Relaxed structures: Fd-3m ZrMo2(111) on P6/mmm MgB2(0001)

1 cell of ZrMo2(111) on 3 of MgB2(0001), with [1-10] along [1-100]; the film is strained by −1.0% and −1.0% in the plane and +0.6% along its normal. The learned potential PET-MAD placed the film on the substrate, for up to three pairs of terminations. DFT then relaxed up to 6 Å on each side of the interface, with the rest of the substrate held and the rest of the film rigid, and the same atoms of each slab alone.

The interface (24 B, 12 Mg, 12 Mo and 6 Zr atoms), relaxed in r2SCAN+rVV10:
54
Lattice="0 5.3131 0 -4.6013 -2.6565 0 0 0 38.4" pbc="T T F"
Mg -3.067 0.002 6.887
Mg 0 0.001 6.887
Mg -1.534 2.658 6.887
B -3.067 -1.771 8.54
B -1.534 -0.884 8.539
B -4.6 0.886 8.54
B -1.533 0.886 8.54
B -3.068 1.772 8.539
B 0 1.772 8.539
Mg -3.068 0.003 10.277
Mg 0 0.003 10.277
Mg -1.534 2.659 10.277
B -3.067 -1.771 11.964
B -1.534 -0.885 11.964
B -1.534 0.886 11.964
B -3.067 1.771 11.964
B 0 1.771 11.964
B 0 3.542 11.964
Mg -3.067 0 13.71
Mg 0 0 13.71
Mg -1.534 2.657 13.71
B -1.54 -0.882 15.47
B -4.596 0.884 15.471
B -1.532 0.881 15.47
B -3.072 1.771 15.47
B -0.002 1.773 15.47
B -3.067 3.541 15.47
Mg -3.069 -0.001 17.218
Mg -0.001 0.001 17.217
Mg -1.536 2.654 17.209
B -1.557 0.901 19.02
B -3.045 1.76 19.02
B -0.006 1.796 19.02
B -0.006 3.514 19.021
B -3.045 3.551 19.019
B -1.557 4.409 19.02
Zr -0.002 0 20.626
Mo -1.538 2.654 20.632
Zr -3.07 -0.001 21.04
Mo -0.777 1.34 23.048
Mo -3.051 2.651 23.046
Mo -0.779 3.968 23.047
Zr -3.069 -0.006 24.642
Mo -4.6 2.653 25.259
Zr -1.535 2.652 25.782
Mo -3.842 -1.329 27.436
Mo -1.532 -0.013 27.436
Mo -3.826 1.327 27.434
Zr -1.532 2.654 29.065
Mo -3.065 -0.002 29.641
Zr -4.597 2.657 30.185
Mo -2.074 1.268 31.718
Mo -0.05 2.879 31.715
Mo -2.461 3.811 31.718

The strained slab of Fd-3m ZrMo2(111) alone (12 Mo and 6 Zr atoms), relaxed in r2SCAN+rVV10:
18
Lattice="0 5.3131 0 -4.6013 -2.6565 0 0 0 25.6" pbc="T T F"
Zr -0.025 -0.002 7.111
Mo -1.557 2.65 7.622
Zr -3.088 -0.007 8.157
Mo -0.781 1.324 9.749
Mo -3.089 2.656 9.748
Mo -0.781 3.991 9.751
Zr -3.084 0.001 11.392
Mo -0.017 -0.004 11.929
Zr -1.552 2.654 12.495
Mo -1.549 -0.011 14.15
Mo -3.843 1.329 14.148
Mo -3.859 -1.327 14.15
Zr -1.548 2.656 15.779
Mo -3.082 0 16.355
Zr -0.013 0.003 16.899
Mo -2.091 1.27 18.431
Mo -0.067 2.881 18.428
Mo -2.478 3.813 18.432

The interface (24 B, 12 Mg, 12 Mo and 6 Zr atoms), relaxed in r2SCAN+rVV10:
54
Lattice="0 5.3131 0 -4.6013 -2.6565 0 0 0 38.4" pbc="T T F"
Mg -3.067 0.002 6.676
Mg 0 0.001 6.676
Mg -1.534 2.658 6.676
B -3.067 -1.771 8.329
B -1.534 -0.884 8.328
B -4.6 0.886 8.329
B -1.533 0.886 8.329
B -3.068 1.772 8.328
B 0 1.772 8.328
Mg -3.068 0.003 10.066
Mg 0 0.003 10.066
Mg -1.534 2.659 10.066
B -3.067 -1.771 11.753
B -1.534 -0.885 11.753
B -1.534 0.886 11.753
B -3.067 1.771 11.753
B 0 1.771 11.753
B 0 3.542 11.753
Mg -3.067 0 13.499
Mg 0 0 13.499
Mg -1.534 2.657 13.499
B -1.565 -0.901 15.26
B -1.558 0.865 15.265
B -3.098 1.755 15.267
B -0.029 1.756 15.263
B -3.091 3.522 15.261
B -0.023 3.52 15.266
Mg -3.115 -0.035 16.984
Mg -1.582 2.623 16.978
Mg -0.052 5.281 16.979
B -3.156 -1.819 18.823
B -1.627 -0.939 18.823
B -1.611 0.823 18.847
B -0.089 1.7 18.845
B -3.155 1.704 18.862
B -0.082 3.481 18.853
Mo -3.153 -0.097 20.437
Mo -1.655 2.64 20.36
Mo -0.075 5.222 20.366
Zr -0.939 1.212 22.547
Mo -2.489 -1.409 22.583
Zr -4.043 1.242 23.219
Mo -4.033 -1.407 24.991
Mo -1.762 -0.094 24.998
Mo -1.762 2.589 24.967
Zr -4.064 1.256 26.626
Mo -0.998 1.256 27.19
Zr -2.53 -1.399 27.726
Mo -0.224 -0.072 29.369
Mo -2.524 1.257 29.374
Mo -0.226 2.583 29.371
Zr -2.519 -1.4 30.991
Mo -4.054 1.253 31.479
Zr -0.986 1.259 31.952

The strained slab of Fd-3m ZrMo2(111) alone (12 Mo and 6 Zr atoms), relaxed in r2SCAN+rVV10:
18
Lattice="0 5.3131 0 -4.6013 -2.6565 0 0 0 25.6" pbc="T T F"
Mo -3.752 -0.371 7.123
Mo -3.936 2.228 7.108
Mo -1.43 3.483 7.123
Zr -1.501 0.893 8.639
Mo -3.028 3.551 9.258
Zr -4.566 0.89 9.774
Mo -4.572 -1.762 11.444
Mo -2.264 -0.428 11.445
Mo -2.263 2.218 11.443
Zr -4.566 0.898 13.105
Mo -1.5 0.898 13.668
Zr -3.032 3.556 14.205
Mo -0.728 2.224 15.85
Mo -0.726 4.883 15.848
Mo -3.026 0.898 15.853
Zr -3.022 3.555 17.47
Mo -4.557 0.895 17.958
Zr -1.488 0.9 18.431
